Relaxed crystal structures

Y3Co2 (Pnnm), relaxed in PBE:
{"group": "Pnnm", "cell": {"a": 9.411, "b": 12.197, "c": 3.896}, "sites": [["Y", "4g", 0.07, 0.1355, 0], ["Y", "4g", 0.1261, 0.6161, 0], ["Y", "4g", 0.3046, 0.8757, 0], ["Co", "4g", 0.3579, 0.2722, 0], ["Co", "4g", 0.3791, 0.4679, 0]]}

Y3Co (Pnma), relaxed in PBE:
{"group": "Pnma", "cell": {"a": 6.971, "b": 9.476, "c": 6.287}, "sites": [["Y", "4c", 0.0448, 0.25, 0.858], ["Y", "8d", 0.1735, 0.0685, 0.3227], ["Co", "4c", 0.8873, 0.25, 0.4548]]}

Y2CoZn (Fm-3m), relaxed in PBE:
{"group": "Fm-3m", "cell": {"a": 6.934}, "sites": [["Y", "8c", 0.25, 0.25, 0.25], ["Co", "4a", 0, 0, 0], ["Zn", "4b", 0.5, 0.5, 0.5]]}

Y2CoCu (Fm-3m), relaxed in PBE:
{"group": "Fm-3m", "cell": {"a": 6.823}, "sites": [["Y", "8c", 0.25, 0.25, 0.25], ["Co", "4a", 0, 0, 0], ["Cu", "4b", 0.5, 0.5, 0.5]]}

Y5Co2 (C2/c), relaxed in PBE:
{"group": "C2/c", "cell": {"a": 16.015, "b": 6.341, "c": 6.958, "beta": 96.63}, "sites": [["Y", "8f", 0.095, 0.1061, 0.4119], ["Y", "8f", 0.2151, 0.5687, 0.3168], ["Y", "4e", 0, 0.5692, 0.25], ["Co", "8f", 0.1118, 0.2862, 0.0736]]}

Y2CoGe2 (C2/m), relaxed in PBE:
{"group": "C2/m", "cell": {"a": 10.474, "b": 4.198, "c": 10.209, "beta": 117.57}, "sites": [["Y", "4i", 0.0057, 0, 0.333], ["Y", "4i", 0.1887, 0, 0.115], ["Co", "4i", 0.2748, 0, 0.6555], ["Ge", "4i", 0.3405, 0, 0.4388], ["Ge", "4i", 0.4866, 0, 0.1226]]}

Y2CoAu (Fm-3m), relaxed in PBE:
{"group": "Fm-3m", "cell": {"a": 6.994}, "sites": [["Y", "8c", 0.25, 0.25, 0.25], ["Co", "4a", 0, 0, 0], ["Au", "4b", 0.5, 0.5, 0.5]]}

Y2CoAg (Fm-3m), relaxed in PBE:
{"group": "Fm-3m", "cell": {"a": 7.01}, "sites": [["Y", "8c", 0.25, 0.25, 0.25], ["Co", "4a", 0, 0, 0], ["Ag", "4b", 0.5, 0.5, 0.5]]}

Y2CoZn (Pmn21), relaxed in PBE:
{"group": "Pmn2_1", "cell": {"a": 4.165, "b": 7.278, "c": 5.731}, "sites": [["Y", "2a", 0, 0.9453, 0.135], ["Y", "2a", 0, 0.4154, 0.3597], ["Co", "2a", 0, 0.7733, 0.6063], ["Zn", "2a", 0, 0.29, 0.871]]}

Y2MgCo (Pmn21), relaxed in PBE:
{"group": "Pmn2_1", "cell": {"a": 3.624, "b": 8.446, "c": 6.374}, "sites": [["Y", "2a", 0, 0.9591, 0.135], ["Y", "2a", 0, 0.3731, 0.3861], ["Co", "2a", 0, 0.8096, 0.6949], ["Mg", "2a", 0, 0.2975, 0.9053]]}

LaY4Co2 (C2/c), relaxed in PBE:
{"group": "C2/c", "cell": {"a": 16.115, "b": 6.412, "c": 7.005, "beta": 97.89}, "sites": [["Y", "8f", 0.0965, 0.1098, 0.4097], ["Y", "8f", 0.2183, 0.5674, 0.3157], ["La", "4e", 0, 0.579, 0.25], ["Co", "8f", 0.1118, 0.2863, 0.0659]]}
